Relaxed surfaces of Zn2InGaO5 (P63/mmc)

Miller indices refer to the conventional cell with roughly a = 3.3 Å, c = 22.7 Å. A slab's termination, or an adsorbate's site, needn't be the most stable one. Unless it was free, the lattice is the bulk crystal's, which may come from another functional.

A (10-10) slab with H2O added as an adsorbate (12 Ga, 2 H, 12 In, 61 O and 24 Zn atoms), relaxed in HSE06+D4 with the first 62 atoms held:
111
Lattice="6.5994 0 0 0 22.3723 0 0 0 21.9603" pbc="T T F"
O 0 12.154 5.947
O 3.3 12.154 5.947
O 0 16.779 5.921
O 3.3 16.779 5.921
O 0 21.404 5.947
O 3.3 21.404 5.947
Zn 0 14.043 6.226
Zn 3.3 14.043 6.226
Zn 0 19.515 6.226
Zn 3.3 19.515 6.226
Ga 1.65 16.779 6.698
Ga 4.95 16.779 6.698
O 1.65 3.788 6.813
O 4.95 3.788 6.813
O 1.65 7.398 6.813
O 4.95 7.398 6.813
In 1.65 11.218 6.881
In 4.95 11.218 6.881
O 1.65 14.718 6.861
O 4.95 14.718 6.861
O 1.65 18.841 6.861
O 4.95 18.841 6.861
In 1.65 22.341 6.881
In 4.95 22.341 6.881
Ga 1.65 5.593 7.107
Ga 4.95 5.593 7.107
Zn 0 3.129 7.696
Zn 3.3 3.129 7.696
Zn 0 8.057 7.696
Zn 3.3 8.057 7.696
O 0 1.134 7.759
O 3.3 1.134 7.759
O 0 10.052 7.759
O 3.3 10.052 7.759
O 0 5.593 8.032
O 3.3 5.593 8.032
O 1.65 16.779 8.648
O 4.95 16.779 8.648
O 1.65 12.243 8.793
O 4.95 12.243 8.793
Zn 1.65 14.223 8.841
Zn 4.95 14.223 8.841
Zn 1.65 19.335 8.841
Zn 4.95 19.335 8.841
O 1.65 21.316 8.793
O 4.95 21.316 8.793
Ga 0 16.779 9.567
Ga 3.3 16.779 9.567
In 0 0 9.73
In 3.3 0 9.73
O 0 3.599 9.746
O 3.3 3.599 9.746
O 0 7.587 9.746
O 3.3 7.587 9.746
In 0 11.186 9.73
In 3.3 11.186 9.73
O 0 14.785 9.714
O 3.3 14.785 9.714
O 0 18.773 9.714
O 3.3 18.773 9.714
Ga 0 5.593 9.893
Ga 3.3 5.593 9.893
O 1.652 1.056 10.637
O 4.947 1.057 10.637
Zn 1.653 3.044 10.605
Zn 4.946 3.046 10.606
Zn 1.646 8.146 10.602
Zn 4.953 8.184 10.602
O 1.646 10.119 10.624
O 4.955 10.159 10.675
O 1.65 5.588 10.793
O 4.95 5.581 10.792
O 3.307 16.747 11.422
O 6.584 16.757 11.421
O 0.034 12.312 11.641
O 3.27 12.32 11.662
Zn 0.033 14.281 11.704
Zn 3.258 14.299 11.711
Zn 3.301 19.281 11.748
O 3.3 21.269 11.677
O 6.598 21.263 11.716
Zn 6.593 19.263 11.752
Ga 1.646 16.782 12.323
Ga 4.946 16.779 12.33
In 1.633 0.084 12.548
In 4.965 0.086 12.547
In 1.674 11.115 12.524
O 1.736 3.549 12.567
O 4.862 3.547 12.568
O 1.558 7.624 12.57
O 5.04 7.623 12.565
In 4.931 11.218 12.623
O 1.641 14.986 12.639
O 1.65 18.579 12.602
O 4.944 18.578 12.624
Ga 1.649 5.602 12.729
Ga 4.95 5.601 12.726
O 4.95 14.961 12.661
Zn 3.299 2.754 13.223
Zn 3.301 8.149 13.221
Zn 6.594 8.471 13.192
Zn 0 3.076 13.253
O 0 1.112 13.396
O 3.298 10.083 13.366
O 3.299 0.895 13.536
O 6.599 5.31 13.493
O 3.3 5.845 13.495
O 0.021 10.31 13.531
H 4.926 13.8 13.72
O 4.867 12.891 14.164
H 5.557 12.836 14.826

A (10-10) slab (12 Ga, 12 In, 60 O and 24 Zn atoms), relaxed in HSE06+D4 with the first 62 atoms held:
108
Lattice="6.5994 0 0 0 22.3723 0 0 0 21.9603" pbc="T T F"
O 0 12.154 5.947
O 3.3 12.154 5.947
O 0 16.779 5.921
O 3.3 16.779 5.921
O 0 21.404 5.947
O 3.3 21.404 5.947
Zn 0 14.043 6.226
Zn 3.3 14.043 6.226
Zn 0 19.515 6.226
Zn 3.3 19.515 6.226
Ga 1.65 16.779 6.698
Ga 4.95 16.779 6.698
O 1.65 3.788 6.813
O 4.95 3.788 6.813
O 1.65 7.398 6.813
O 4.95 7.398 6.813
In 1.65 11.218 6.881
In 4.95 11.218 6.881
O 1.65 14.718 6.861
O 4.95 14.718 6.861
O 1.65 18.841 6.861
O 4.95 18.841 6.861
In 1.65 22.341 6.881
In 4.95 22.341 6.881
Ga 1.65 5.593 7.107
Ga 4.95 5.593 7.107
Zn 0 3.129 7.696
Zn 3.3 3.129 7.696
Zn 0 8.057 7.696
Zn 3.3 8.057 7.696
O 0 1.134 7.759
O 3.3 1.134 7.759
O 0 10.052 7.759
O 3.3 10.052 7.759
O 0 5.593 8.032
O 3.3 5.593 8.032
O 1.65 16.779 8.648
O 4.95 16.779 8.648
O 1.65 12.243 8.793
O 4.95 12.243 8.793
Zn 1.65 14.223 8.841
Zn 4.95 14.223 8.841
Zn 1.65 19.335 8.841
Zn 4.95 19.335 8.841
O 1.65 21.316 8.793
O 4.95 21.316 8.793
Ga 0 16.779 9.567
Ga 3.3 16.779 9.567
In 0 0 9.73
In 3.3 0 9.73
O 0 3.599 9.746
O 3.3 3.599 9.746
O 0 7.587 9.746
O 3.3 7.587 9.746
In 0 11.186 9.73
In 3.3 11.186 9.73
O 0 14.785 9.714
O 3.3 14.785 9.714
O 0 18.773 9.714
O 3.3 18.773 9.714
Ga 0 5.593 9.893
Ga 3.3 5.593 9.893
O 1.653 1.058 10.641
O 4.947 1.058 10.641
Zn 1.653 3.039 10.604
Zn 4.946 3.039 10.605
Zn 1.646 8.147 10.605
Zn 4.953 8.148 10.604
O 1.647 10.128 10.641
O 4.952 10.128 10.641
O 1.65 5.594 10.794
O 4.95 5.593 10.794
O 0 16.781 11.416
O 3.3 16.774 11.416
O 0 12.291 11.678
O 3.299 12.297 11.714
O 0 21.262 11.714
O 3.3 21.268 11.678
Zn 0 14.295 11.753
Zn 3.3 14.312 11.756
Zn 0 19.248 11.755
Zn 3.3 19.265 11.752
Ga 1.65 16.779 12.324
Ga 4.949 16.779 12.324
In 1.635 0.07 12.549
In 4.965 0.07 12.549
In 1.665 11.116 12.549
In 4.934 11.117 12.549
O 1.734 3.558 12.571
O 4.866 3.558 12.571
O 1.565 7.628 12.571
O 5.034 7.628 12.571
O 1.647 14.978 12.622
O 4.952 14.978 12.623
O 1.652 18.581 12.619
O 4.947 18.581 12.619
Ga 1.65 5.593 12.73
Ga 4.95 5.594 12.73
Zn 3.3 2.753 13.22
Zn 0 3.058 13.249
Zn 3.3 8.128 13.248
Zn 0 8.432 13.22
O 0 1.106 13.399
O 3.3 10.081 13.399
O 3.3 0.9 13.534
O 0 5.337 13.499
O 3.3 5.851 13.498
O 6.599 10.286 13.534

A (10-10) slab with NH3 added as an adsorbate (12 Ga, 3 H, 12 In, 1 N, 60 O and 24 Zn atoms), relaxed in HSE06+D4 with the first 62 atoms held:
112
Lattice="6.5994 0 0 0 22.3723 0 0 0 21.9603" pbc="T T F"
O 0 12.154 5.947
O 3.3 12.154 5.947
O 0 16.779 5.921
O 3.3 16.779 5.921
O 0 21.404 5.947
O 3.3 21.404 5.947
Zn 0 14.043 6.226
Zn 3.3 14.043 6.226
Zn 0 19.515 6.226
Zn 3.3 19.515 6.226
Ga 1.65 16.779 6.698
Ga 4.95 16.779 6.698
O 1.65 3.788 6.813
O 4.95 3.788 6.813
O 1.65 7.398 6.813
O 4.95 7.398 6.813
In 1.65 11.218 6.881
In 4.95 11.218 6.881
O 1.65 14.718 6.861
O 4.95 14.718 6.861
O 1.65 18.841 6.861
O 4.95 18.841 6.861
In 1.65 22.341 6.881
In 4.95 22.341 6.881
Ga 1.65 5.593 7.107
Ga 4.95 5.593 7.107
Zn 0 3.129 7.696
Zn 3.3 3.129 7.696
Zn 0 8.057 7.696
Zn 3.3 8.057 7.696
O 0 1.134 7.759
O 3.3 1.134 7.759
O 0 10.052 7.759
O 3.3 10.052 7.759
O 0 5.593 8.032
O 3.3 5.593 8.032
O 1.65 16.779 8.648
O 4.95 16.779 8.648
O 1.65 12.243 8.793
O 4.95 12.243 8.793
Zn 1.65 14.223 8.841
Zn 4.95 14.223 8.841
Zn 1.65 19.335 8.841
Zn 4.95 19.335 8.841
O 1.65 21.316 8.793
O 4.95 21.316 8.793
Ga 0 16.779 9.567
Ga 3.3 16.779 9.567
In 0 0 9.73
In 3.3 0 9.73
O 0 3.599 9.746
O 3.3 3.599 9.746
O 0 7.587 9.746
O 3.3 7.587 9.746
In 0 11.186 9.73
In 3.3 11.186 9.73
O 0 14.785 9.714
O 3.3 14.785 9.714
O 0 18.773 9.714
O 3.3 18.773 9.714
Ga 0 5.593 9.893
Ga 3.3 5.593 9.893
O 1.652 1.057 10.637
O 4.947 1.056 10.638
Zn 1.653 3.045 10.604
Zn 4.946 3.043 10.603
Zn 4.953 8.14 10.6
Zn 1.647 8.184 10.602
O 4.953 10.111 10.614
O 1.645 10.16 10.682
O 1.65 5.58 10.792
O 4.949 5.584 10.792
O 0.004 16.764 11.419
O 3.297 16.757 11.419
O 6.565 12.31 11.649
O 3.34 12.315 11.665
Zn 3.325 14.301 11.717
Zn 6.575 14.286 11.717
Zn 3.299 19.277 11.748
O 0.001 21.262 11.714
O 3.299 21.268 11.676
Zn 0.001 19.26 11.751
Ga 1.651 16.781 12.321
Ga 4.95 16.781 12.326
In 1.634 0.081 12.546
In 4.966 0.08 12.546
In 4.929 11.096 12.509
O 1.736 3.544 12.567
O 4.864 3.546 12.566
O 1.565 7.617 12.565
O 5.036 7.613 12.564
In 1.665 11.215 12.635
O 1.649 14.975 12.649
O 1.653 18.58 12.62
O 4.948 18.58 12.613
Ga 1.651 5.595 12.726
Ga 4.948 5.594 12.729
O 4.951 14.984 12.651
Zn 3.3 2.75 13.221
Zn 0 3.068 13.25
Zn 3.3 8.147 13.223
Zn 0.003 8.449 13.188
O 0 1.107 13.397
O 3.31 10.078 13.387
O 3.3 0.892 13.536
O 0.001 5.311 13.493
O 3.299 5.835 13.501
O 6.564 10.284 13.529
H 1.67 13.704 13.924
N 1.694 12.751 14.325
H 0.881 12.604 14.909
H 2.514 12.653 14.91
